Relaxed structures from a DFT study of the gas-phase oxidative addition Mo(CO)5 + HCl → MoHCl(CO)5

They can include metastable forms and fragments. Learned potentials proposed many of the starting structures.

A free molecule (5 C, 1 Cl, 1 H, 1 Mo and 5 O atoms, singlet), relaxed in ωB97X-D3(BJ):
13
pbc="F F F"
Mo 0.035 0.098 -0.065
C -1.922 -0.021 -0.797
O -2.972 -0.059 -1.221
C 0.541 -0.511 -2
O 0.816 -0.814 -3.056
C -0.466 -1.513 0.949
O -0.772 -2.448 1.547
C -0.457 1.098 1.707
O -0.705 1.673 2.65
C 1.991 0.595 0.48
O 3.048 0.89 0.761
Cl -0.054 2.362 -1.021
H 0.916 -1.349 0.066

The reactants' complex (5 C, 1 Cl, 1 H, 1 Mo and 5 O atoms, singlet), relaxed in ωB97X-D3(BJ):
13
pbc="F F F"
Mo -0.055 0.041 0.048
C -1.482 -0.91 -0.906
O -2.319 -1.467 -1.466
C 0.341 -1.671 1.112
O 0.526 -2.645 1.679
C -0.488 1.732 -1.039
O -0.761 2.646 -1.667
C 1.249 -0.56 -1.412
O 1.943 -0.917 -2.248
C -1.442 0.592 1.463
O -2.254 0.866 2.218
Cl 1.822 1.352 1.371
H 2.92 0.942 0.847
